Relaxed structures: P-62m CaAgP(10-10) on F-43m GaAs(111)A

2 cells of CaAgP(10-10) on 4 of GaAs(111)A, with [1-21-3] along [10-1]; the film is strained by −1.2% and −4.3% in the plane and +2.3% along its normal. The learned potential PET-MAD placed the film on the substrate, for up to three pairs of terminations. DFT then relaxed up to 6 Å on each side of the interface, with the rest of the substrate held and the rest of the film rigid, and the same atoms of each slab alone.

The interface (24 Ag, 28 As, 24 Ca, 28 Ga and 24 P atoms), relaxed in r2SCAN+rVV10:
128
Lattice="7.9899 0 0 3.9949 6.9194 0 0 0 60.48" pbc="T T F"
Ga 7.988 0.003 7.108
As 3.997 2.302 7.973
As 7.989 2.205 8.398
As 5.909 5.815 8.387
As 10.079 5.814 8.394
Ga 3.997 0.145 9.056
Ga 2.13 3.381 9.05
Ga 5.86 3.387 9.055
Ga 4.004 6.919 9.616
As 5.996 3.461 11.584
As 9.984 3.462 11.581
As 7.991 6.913 11.583
As 3.994 6.918 11.919
Ga 1.998 1.153 12.472
Ga 5.992 1.153 12.472
Ga 3.995 4.613 12.472
Ga 7.99 4.613 12.472
As 1.998 1.153 14.918
As 5.992 1.153 14.918
As 3.995 4.613 14.918
As 7.99 4.613 14.918
Ga 3.995 2.307 15.734
Ga 7.99 2.307 15.734
Ga 5.992 5.766 15.734
Ga 9.987 5.766 15.734
As 3.995 2.307 18.18
As 7.99 2.307 18.18
As 5.992 5.766 18.18
As 9.987 5.766 18.18
Ga 0 0 18.996
Ga 3.995 0 18.996
Ga 1.998 3.46 18.996
Ga 5.992 3.46 18.996
As 0 0 21.442
As 3.995 0 21.442
As 1.998 3.46 21.442
As 5.992 3.46 21.442
Ga 1.998 1.153 22.258
Ga 5.992 1.153 22.258
Ga 3.995 4.613 22.258
Ga 7.99 4.613 22.258
As 2.014 1.12 24.679
As 6.044 1.129 24.723
As 4.037 4.609 24.677
As 8.028 4.599 24.749
Ga 4.018 2.289 25.404
Ga 8.042 2.278 25.572
Ga 6.019 5.75 25.551
Ga 10.052 5.743 25.572
As 3.982 2.316 27.807
As 5.648 5.972 27.909
As 7.85 2.253 28.138
As 10.04 5.981 28.143
Ga 9.904 3.548 28.168
Ga 5.896 3.692 28.61
Ga 7.767 6.875 28.599
Ag 1.274 1.437 30.179
Ag 3.375 5.088 30.208
P 3.425 0.326 30.923
Ca 6.186 1.036 30.894
P 5.421 3.782 30.931
Ca 8.192 4.485 30.991
Ca 3.205 2.75 32.331
Ca 5.232 6.201 32.392
P 8.407 2.04 32.71
P 10.419 5.521 32.71
Ag 6.245 3.281 33.316
Ag 8.261 6.772 33.309
Ca 6.899 0.617 34.816
Ag 1.912 1.194 34.841
Ca 8.902 4.074 34.806
Ag 3.908 4.648 34.84
P 4.416 2.053 34.857
P 6.431 5.506 34.873
Ag 6.198 3.333 36.398
Ag 8.195 6.792 36.398
P 8.427 2.043 36.892
P 10.425 5.503 36.892
Ca 3.204 2.756 37.369
Ca 5.202 6.215 37.369
Ca 6.2 1.026 38.488
Ca 8.198 4.486 38.488
P 3.432 0.311 38.966
P 5.43 3.771 38.966
Ag 1.205 1.6 39.456
Ag 3.203 5.059 39.456
P 7.427 0.316 41.031
Ca 3.917 2.333 41.033
Ag 6.923 2.911 41.028
P 9.425 3.775 41.031
Ca 5.914 5.793 41.033
Ag 8.92 6.371 41.028
Ag 1.204 1.603 42.603
Ag 3.201 5.062 42.603
P 3.434 0.313 43.097
P 5.431 3.773 43.097
Ca 6.201 1.026 43.575
Ca 8.198 4.485 43.575
Ca 3.204 2.756 44.693
Ca 5.202 6.216 44.693
P 8.426 2.041 45.172
P 10.424 5.501 45.172
Ag 6.199 3.33 45.662
Ag 8.197 6.789 45.662
Ca 6.913 0.603 47.238
Ag 1.929 1.181 47.233
P 4.431 2.046 47.237
Ca 8.911 4.063 47.238
Ag 3.927 4.641 47.233
P 6.429 5.505 47.237
Ag 6.198 3.333 48.809
Ag 8.195 6.792 48.809
P 8.43 2.035 49.279
P 10.428 5.495 49.279
Ca 3.193 2.756 49.776
Ca 5.19 6.216 49.776
Ca 6.229 1.002 50.859
Ca 8.227 4.461 50.859
P 3.422 0.317 51.437
P 5.419 3.776 51.437
Ag 1.21 1.593 51.869
Ag 3.207 5.053 51.869
Ag 7.067 2.828 53.24
Ag 9.064 6.288 53.24
P 7.436 0.308 53.423
Ca 3.871 2.364 53.381
P 9.434 3.768 53.423
Ca 5.869 5.824 53.381

The strained slab of P-62m CaAgP(10-10) alone (24 Ag, 24 Ca and 24 P atoms), relaxed in r2SCAN+rVV10:
72
Lattice="7.9899 0 0 3.9949 6.9194 0 0 0 36" pbc="T T F"
Ag 1.427 1.475 6.52
Ag 3.424 4.934 6.52
P 3.523 0.262 6.84
P 5.521 3.722 6.84
Ca 6.166 1.042 7.044
Ca 8.163 4.502 7.044
Ca 3.304 2.696 8.415
Ca 5.301 6.156 8.415
P 8.411 2.059 8.792
P 10.409 5.518 8.792
Ag 6.233 3.305 9.325
Ag 8.23 6.765 9.325
Ca 6.907 0.612 10.867
Ag 1.925 1.185 10.924
P 4.439 2.044 10.938
Ca 8.904 4.072 10.867
Ag 3.923 4.644 10.924
P 6.437 5.504 10.938
Ag 6.197 3.333 12.46
Ag 8.195 6.793 12.46
P 8.427 2.044 12.953
P 10.424 5.504 12.953
Ca 3.204 2.756 13.431
Ca 5.202 6.216 13.431
Ca 6.2 1.027 14.549
Ca 8.197 4.487 14.549
P 3.432 0.312 15.028
P 5.429 3.771 15.028
Ag 1.205 1.601 15.518
Ag 3.202 5.06 15.518
P 7.427 0.316 17.093
Ca 3.916 2.333 17.094
Ag 6.923 2.912 17.09
P 9.424 3.776 17.093
Ca 5.914 5.793 17.094
Ag 8.92 6.371 17.09
Ag 1.204 1.603 18.665
Ag 3.201 5.063 18.665
P 3.433 0.314 19.159
P 5.431 3.774 19.159
Ca 6.2 1.026 19.636
Ca 8.198 4.486 19.636
Ca 3.204 2.757 20.755
Ca 5.201 6.216 20.755
P 8.426 2.042 21.233
P 10.423 5.501 21.233
Ag 6.199 3.33 21.723
Ag 8.196 6.79 21.723
Ca 6.913 0.604 23.3
Ag 1.929 1.182 23.295
P 4.431 2.046 23.298
Ca 8.91 4.063 23.3
Ag 3.926 4.641 23.295
P 6.428 5.506 23.298
Ag 6.197 3.333 24.87
Ag 8.195 6.793 24.87
P 8.43 2.036 25.34
P 10.428 5.496 25.34
Ca 3.192 2.757 25.838
Ca 5.19 6.217 25.838
Ca 6.229 1.002 26.92
Ca 8.226 4.462 26.92
P 3.421 0.317 27.498
P 5.419 3.777 27.498
Ag 1.209 1.594 27.93
Ag 3.207 5.054 27.93
Ag 7.066 2.829 29.301
Ag 9.064 6.288 29.301
Ca 3.871 2.365 29.442
Ca 5.869 5.824 29.442
P 7.436 0.309 29.484
P 9.433 3.769 29.484

The interface (24 Ag, 28 As, 24 Ca, 28 Ga and 24 P atoms), relaxed in r2SCAN+rVV10:
128
Lattice="7.9899 0 0 3.9949 6.9194 0 0 0 60.48" pbc="T T F"
Ga 7.988 0.003 7.037
As 3.997 2.302 7.902
As 7.989 2.205 8.327
As 5.909 5.815 8.316
As 10.079 5.814 8.322
Ga 3.997 0.145 8.984
Ga 2.13 3.381 8.979
Ga 5.86 3.387 8.983
Ga 4.004 6.919 9.545
As 5.996 3.461 11.512
As 9.984 3.462 11.509
As 7.991 6.913 11.511
As 3.994 6.918 11.847
Ga 1.998 1.153 12.4
Ga 5.992 1.153 12.4
Ga 3.995 4.613 12.4
Ga 7.99 4.613 12.4
As 1.998 1.153 14.847
As 5.992 1.153 14.847
As 3.995 4.613 14.847
As 7.99 4.613 14.847
Ga 3.995 2.307 15.662
Ga 7.99 2.307 15.662
Ga 5.992 5.766 15.662
Ga 9.987 5.766 15.662
As 3.995 2.307 18.109
As 7.99 2.307 18.109
As 5.992 5.766 18.109
As 9.987 5.766 18.109
Ga 0 0 18.924
Ga 3.995 0 18.924
Ga 1.998 3.46 18.924
Ga 5.992 3.46 18.924
As 0 0 21.371
As 3.995 0 21.371
As 1.998 3.46 21.371
As 5.992 3.46 21.371
Ga 1.998 1.153 22.186
Ga 5.992 1.153 22.186
Ga 3.995 4.613 22.186
Ga 7.99 4.613 22.186
As 5.978 1.139 24.616
As 2.007 1.162 24.622
As 3.97 4.617 24.616
As 8.001 4.621 24.669
Ga 4.014 2.325 25.441
Ga 7.967 2.281 25.423
Ga 5.957 5.763 25.419
Ga 10.008 5.785 25.527
As 7.997 1.994 27.863
As 4.044 2.349 27.923
As 5.715 5.943 27.856
As 10.152 5.877 27.98
Ga 6.233 3.611 28.254
Ga 9.812 3.487 28.45
Ga 7.911 6.777 28.448
Ca 6.137 1.209 30.27
Ca 4.101 4.747 30.268
Ag 1.266 0.76 30.649
Ag 7.188 4.171 30.706
P 9.676 3.317 30.819
P 7.683 6.755 30.816
Ag 3.471 2.027 32.111
Ag 9.423 5.467 32.141
P 11.629 6.74 32.472
P 5.639 3.281 32.552
Ca 8.375 2.545 33.136
Ca 6.368 6.019 33.135
Ca 5.411 0.84 34.133
Ca 3.411 4.304 34.131
P 2.652 1.558 34.681
P 8.646 5.019 34.689
Ag 0.403 0.258 35.163
Ag 6.384 3.712 35.154
P 6.63 1.543 36.713
Ag 4.129 2.408 36.71
Ca 9.113 2.986 36.714
P 4.633 5.003 36.713
Ag 10.121 5.867 36.71
Ca 7.115 6.446 36.714
Ag 0.407 0.256 38.285
Ag 6.4 3.716 38.285
P 2.637 1.546 38.779
P 8.629 5.005 38.779
Ca 5.404 0.833 39.256
Ca 3.406 4.293 39.256
Ca 8.4 2.562 40.375
Ca 6.402 6.022 40.375
P 5.632 3.278 40.853
P 11.624 6.737 40.853
Ag 3.405 1.989 41.343
Ag 9.397 5.449 41.343
Ag 1.133 0.678 42.915
Ca 6.116 1.256 42.92
P 9.627 3.273 42.918
Ag 7.125 4.138 42.915
Ca 4.119 4.716 42.92
P 7.629 6.733 42.918
Ag 3.403 1.986 44.49
Ag 9.396 5.446 44.49
P 5.633 3.275 44.984
P 11.626 6.735 44.984
Ca 8.4 2.563 45.462
Ca 6.403 6.023 45.462
Ca 5.404 0.833 46.58
Ca 3.406 4.292 46.58
P 2.636 1.548 47.059
P 8.628 5.008 47.059
Ag 0.409 0.259 47.549
Ag 6.401 3.719 47.549
P 6.644 1.55 49.054
Ag 4.127 2.403 49.093
Ca 9.108 2.976 49.14
P 4.646 5.01 49.054
Ag 10.119 5.862 49.093
Ca 7.111 6.435 49.14
Ag 0.437 0.275 50.677
Ag 6.429 3.735 50.677
P 2.62 1.54 51.199
P 8.613 5 51.199
Ca 5.507 0.898 51.588
Ca 3.51 4.358 51.588
Ca 8.369 2.553 52.951
Ca 6.372 6.013 52.951
P 5.731 3.337 53.175
P 11.724 6.797 53.175
Ag 3.64 2.122 53.495
Ag 9.633 5.582 53.495

The strained slab of P-62m CaAgP(10-10) alone (24 Ag, 24 Ca and 24 P atoms), relaxed in r2SCAN+rVV10:
72
Lattice="7.9899 0 0 3.9949 6.9194 0 0 0 36" pbc="T T F"
Ca 6.073 1.234 6.548
P 9.659 3.305 6.531
Ca 4.079 4.697 6.549
P 7.657 6.761 6.527
Ag 1.296 0.784 6.723
Ag 7.289 4.241 6.724
Ag 3.409 2.002 8.083
Ag 9.4 5.462 8.085
P 5.612 3.274 8.49
P 11.603 6.734 8.49
Ca 8.419 2.589 9.069
Ca 6.421 6.049 9.068
Ca 5.392 0.841 10.153
Ca 3.395 4.301 10.152
P 2.639 1.559 10.664
P 8.632 5.019 10.664
Ag 0.412 0.272 11.148
Ag 6.405 3.733 11.148
P 6.623 1.547 12.699
Ag 4.121 2.411 12.696
Ca 9.105 2.99 12.7
P 4.625 5.007 12.699
Ag 10.114 5.871 12.696
Ca 7.107 6.449 12.7
Ag 0.4 0.26 14.271
Ag 6.392 3.72 14.271
P 2.629 1.549 14.765
P 8.622 5.009 14.765
Ca 5.396 0.837 15.242
Ca 3.399 4.296 15.242
Ca 8.392 2.566 16.361
Ca 6.395 6.026 16.361
P 5.624 3.282 16.84
P 11.617 6.741 16.84
Ag 3.397 1.993 17.329
Ag 9.39 5.452 17.329
Ag 1.125 0.682 18.901
Ca 6.109 1.26 18.906
P 9.619 3.277 18.904
Ag 7.117 4.141 18.901
Ca 4.111 4.719 18.906
P 7.622 6.736 18.904
Ag 3.396 1.99 20.477
Ag 9.388 5.45 20.477
P 5.626 3.279 20.971
P 11.618 6.739 20.971
Ca 8.393 2.567 21.448
Ca 6.395 6.026 21.448
Ca 5.396 0.836 22.567
Ca 3.399 4.296 22.567
P 2.628 1.552 23.045
P 8.621 5.011 23.045
Ag 0.401 0.263 23.535
Ag 6.394 3.722 23.535
P 6.636 1.554 25.04
P 4.639 5.013 25.04
Ag 4.119 2.406 25.079
Ca 9.101 2.979 25.126
Ag 10.112 5.866 25.079
Ca 7.103 6.439 25.126
Ag 0.429 0.279 26.663
Ag 6.422 3.738 26.663
P 2.613 1.544 27.186
P 8.605 5.004 27.186
Ca 5.5 0.902 27.574
Ca 3.502 4.362 27.574
Ca 8.362 2.557 28.937
Ca 6.364 6.017 28.937
P 5.724 3.341 29.161
P 11.716 6.801 29.161
Ag 3.633 2.126 29.481
Ag 9.625 5.585 29.481

The interface (24 Ag, 28 As, 24 Ca, 28 Ga and 24 P atoms), relaxed in r2SCAN+rVV10:
128
Lattice="7.9899 0 0 3.9949 6.9194 0 0 0 60.48" pbc="T T F"
As 4.051 2.331 7.046
As 7.944 2.33 7.048
As 5.997 5.704 7.043
Ga 0.418 0.232 8.144
Ga 3.59 0.231 8.141
Ga 2.004 2.982 8.141
Ga 5.997 3.459 8.123
As 5.994 3.458 10.576
As 9.989 3.481 10.551
As 8.008 6.909 10.554
As 11.969 6.908 10.554
Ga 1.998 1.155 11.378
Ga 5.993 1.17 11.374
Ga 4.011 4.605 11.375
Ga 7.975 4.605 11.374
As 1.998 1.153 13.832
As 5.992 1.153 13.832
As 3.995 4.613 13.832
As 7.99 4.613 13.832
Ga 3.995 2.307 14.648
Ga 7.99 2.307 14.648
Ga 5.992 5.766 14.648
Ga 9.987 5.766 14.648
As 3.995 2.307 17.094
As 7.99 2.307 17.094
As 5.992 5.766 17.094
As 9.987 5.766 17.094
Ga 0 0 17.909
Ga 3.995 0 17.909
Ga 1.998 3.46 17.909
Ga 5.992 3.46 17.909
As 0 0 20.356
As 3.995 0 20.356
As 1.998 3.46 20.356
As 5.992 3.46 20.356
Ga 1.998 1.153 21.171
Ga 5.992 1.153 21.171
Ga 3.995 4.613 21.171
Ga 7.99 4.613 21.171
As 1.998 1.153 23.618
As 5.992 1.153 23.618
As 3.995 4.613 23.618
As 7.99 4.613 23.618
Ga 7.994 2.315 24.394
Ga 9.983 5.759 24.394
Ga 3.999 2.305 24.485
Ga 5.996 5.764 24.454
As 7.916 2.358 26.825
As 9.906 5.786 26.825
As 6.03 5.76 26.918
As 4.108 2.256 27.017
Ga 2.034 3.427 27.299
Ga 7.982 0.001 27.437
Ga 6.026 3.549 28.025
Ga 7.948 6.865 28.022
As 7.383 0.374 29.78
Ag 6.897 3.059 30.325
Ag 8.818 6.374 30.326
Ca 3.979 2.337 30.731
P 1.139 1.702 30.781
P 3.131 5.125 30.785
Ca 5.928 5.835 30.93
Ca 8.858 4.141 32.401
Ca 6.83 0.701 32.54
P 6.08 3.437 32.8
P 8.081 6.898 32.799
Ag 1.863 1.231 33.239
Ag 3.885 4.734 33.242
Ca 4.528 2.026 34.852
Ag 7.569 2.597 34.915
P 2.084 3.441 34.878
Ca 6.548 5.473 34.859
Ag 9.552 6.029 34.915
P 4.096 6.893 34.931
Ag 1.85 1.269 36.448
Ag 3.847 4.729 36.448
P 6.077 3.439 36.942
P 8.074 6.899 36.942
Ca 6.846 0.692 37.419
Ca 8.844 4.152 37.419
Ca 3.85 2.423 38.538
Ca 5.848 5.882 38.538
P 1.082 1.707 39.017
P 3.08 5.167 39.017
Ag 6.845 2.996 39.507
Ag 8.842 6.456 39.507
Ca 7.559 0.27 41.083
Ag 2.575 0.848 41.078
P 5.077 1.712 41.082
Ca 9.556 3.729 41.083
Ag 4.573 4.307 41.078
P 7.074 5.172 41.082
Ag 6.843 2.999 42.654
Ag 8.841 6.459 42.654
P 1.083 1.71 43.148
P 3.081 5.169 43.148
Ca 3.85 2.422 43.625
Ca 5.848 5.882 43.625
Ca 6.846 0.693 44.744
Ca 8.844 4.152 44.744
P 6.076 3.437 45.222
P 8.073 6.897 45.222
Ag 1.851 1.266 45.712
Ag 3.849 4.726 45.712
Ca 4.563 1.999 47.288
Ag 7.569 2.577 47.284
P 2.081 3.442 47.287
Ca 6.56 5.459 47.288
Ag 9.566 6.037 47.284
P 4.078 6.902 47.287
Ag 1.85 1.269 48.859
Ag 3.847 4.729 48.859
P 6.08 3.432 49.329
P 8.078 6.892 49.329
Ca 6.835 0.693 49.826
Ca 8.832 4.153 49.826
Ca 3.879 2.398 50.909
Ca 5.876 5.858 50.909
P 1.071 1.713 51.487
P 3.069 5.173 51.487
Ag 6.849 2.99 51.919
Ag 8.847 6.449 51.919
Ag 2.719 0.764 53.29
Ag 4.716 4.224 53.29
Ca 7.513 0.301 53.431
Ca 9.511 3.76 53.431
P 5.086 1.705 53.473
P 7.083 5.164 53.473
